Relaxed crystal structures

Ba4AgGa6AsSe10S6 (Pm), relaxed in r2SCAN:
{"group": "Pm", "cell": {"a": 6.265, "b": 11.222, "c": 11.321, "beta": 90.61}, "sites": [["Ba", "2c", 0, 0.2544, 0], ["Ba", "2c", 0.4859, 0.2517, 0.5027], ["As", "1a", -0.0189, 0, 0.2677], ["Ag", "1a", 0.4823, 0, 0.2499], ["Ga", "1a", 0.013, 0, 0.7418], ["Ga", "1a", 0.4994, 0, 0.7632], ["Ga", "1b", -0.0326, 0.5, 0.2641], ["Ga", "1b", 0.4586, 0.5, 0.2438], ["Ga", "1b", 0.9857, 0.5, 0.7388], ["Ga", "1b", 0.4993, 0.5, 0.7596], ["Se", "1a", 0.7814, 0, 0.091], ["Se", "1a", 0.7648, 0, 0.4339], ["S", "1a", 0.2428, 0, 0.9042], ["S", "1a", 0.2731, 0, 0.6003], ["S", "1b", 0.1963, 0.5, 0.1026], ["S", "1b", 0.2332, 0.5, 0.4055], ["S", "1b", 0.7614, 0.5, 0.9009], ["S", "1b", 0.7222, 0.5, 0.5969], ["Se", "2c", 0.1937, 0.1716, 0.2644], ["Se", "2c", 0.7549, 0.1619, 0.752], ["Se", "2c", 0.7109, 0.3376, 0.248], ["Se", "2c", 0.2431, 0.3383, 0.7505]]}

Ba4BiAuGa6Se10S6 (Pm), relaxed in r2SCAN:
{"group": "Pm", "cell": {"a": 6.28, "b": 11.21, "c": 11.492, "beta": 91.25}, "sites": [["Ba", "2c", 0, 0.2576, 0], ["Ba", "2c", 0.4739, 0.2528, 0.5069], ["Bi", "1a", 0.9515, 0, 0.2787], ["Au", "1a", 0.4326, 0, 0.1623], ["Ga", "1a", -0.0078, 0, 0.7422], ["Ga", "1a", 0.4818, 0, 0.7658], ["Ga", "1b", 0.9768, 0.5, 0.2659], ["Ga", "1b", 0.4668, 0.5, 0.249], ["Ga", "1b", 0.9777, 0.5, 0.7418], ["Ga", "1b", 0.4917, 0.5, 0.7617], ["Se", "1a", 0.7741, 0, 0.0662], ["Se", "1a", 0.728, 0, 0.463], ["S", "1a", 0.2248, 0, 0.9028], ["S", "1a", 0.2529, 0, 0.6055], ["S", "1b", 0.2039, 0.5, 0.1079], ["S", "1b", 0.241, 0.5, 0.4067], ["S", "1b", 0.7564, 0.5, 0.9016], ["S", "1b", 0.7125, 0.5, 0.6021], ["Se", "2c", 0.2275, 0.1755, 0.255], ["Se", "2c", 0.7368, 0.1627, 0.7569], ["Se", "2c", 0.7207, 0.3371, 0.2537], ["Se", "2c", 0.2349, 0.3383, 0.7526]]}

TlBa2Ga3Te2Se6 (P2/m), relaxed in r2SCAN:
{"group": "P2/m", "cell": {"a": 6.487, "b": 11.799, "c": 11.754, "beta": 90.24}, "sites": [["Ba", "4o", 0.7509, 0.2596, 0.7399], ["Tl", "2m", 0.751, 0, 0.0079], ["Ga", "2m", 0.7494, 0, 0.4915], ["Ga", "2n", 0.7488, 0.5, 0.0079], ["Ga", "2n", 0.7509, 0.5, 0.4914], ["Te", "2m", 0.5082, 0, 0.8015], ["Te", "2i", 0, 0.1987, 0], ["Se", "2m", 0.987, 0, 0.6545], ["Se", "2n", 0.9852, 0.5, 0.8443], ["Se", "2n", 0.5137, 0.5, 0.6543], ["Se", "2l", 0.5, 0.156, 0.5], ["Se", "2j", 0.5, 0.3453, 0], ["Se", "2k", 0, 0.3454, 0.5]]}

BaGa2Se3S (Ama2), relaxed in r2SCAN:
{"group": "Ama2", "cell": {"a": 11.298, "b": 11.356, "c": 6.23}, "sites": [["Ba", "4a", 0, 0, 0], ["Ga", "4b", 0.25, 0.2555, -0.0207], ["Ga", "4b", 0.25, 0.2376, 0.4736], ["S", "4b", 0.25, 0.0962, 0.2128], ["Se", "4b", 0.25, 0.4108, 0.2407], ["Se", "8c", 0.0875, 0.244, 0.7271]]}

GaGeSe (R-3m), relaxed in r2SCAN:
{"group": "R-3m", "cell": {"a": 3.881, "c": 34.348}, "sites": [["Ga", "6c", 0, 0, 0.25], ["Ge", "6c", 0, 0, 0.3207], ["Se", "6c", 0, 0, 0.1152]]}

PtGaSe (P21/c), relaxed in r2SCAN:
{"group": "P2_1/c", "cell": {"a": 6.26, "b": 6.275, "c": 6.377, "beta": 115.92}, "sites": [["Pt", "4e", 0.229, 0.9975, 0.2057], ["Se", "4e", 0.3357, 0.3829, 0.1329], ["Ga", "4e", 0.1571, 0.6414, 0.3171]]}

PtGaSe (Pmn21), relaxed in r2SCAN:
{"group": "Pmn2_1", "cell": {"a": 3.59, "b": 5.137, "c": 6.243}, "sites": [["Pt", "2a", 0, 0.7398, 0], ["Ga", "2a", 0, 0.9528, 0.3567], ["Se", "2a", 0, 0.5695, 0.6192]]}

Ga2Ir3Se4 (P21/c), relaxed in r2SCAN:
{"group": "P2_1/c", "cell": {"a": 6.175, "b": 6.163, "c": 18.956, "beta": 113.77}, "sites": [["Ir", "4e", 0.2395, 1.0034, 0.0713], ["Ir", "4e", 0.2238, 1.0154, 0.4068], ["Ir", "4e", 0.2383, 0.9861, 0.7326], ["Se", "4e", 0.3669, 0.3616, 0.0439], ["Se", "4e", 0.3269, 0.3955, 0.3703], ["Se", "4e", 0.3405, 0.373, 0.7091], ["Se", "4e", 0.1562, 0.6461, 0.108], ["Ga", "4e", 0.1535, 0.6464, 0.4408], ["Ga", "4e", 0.1569, 0.6342, 0.7758]]}
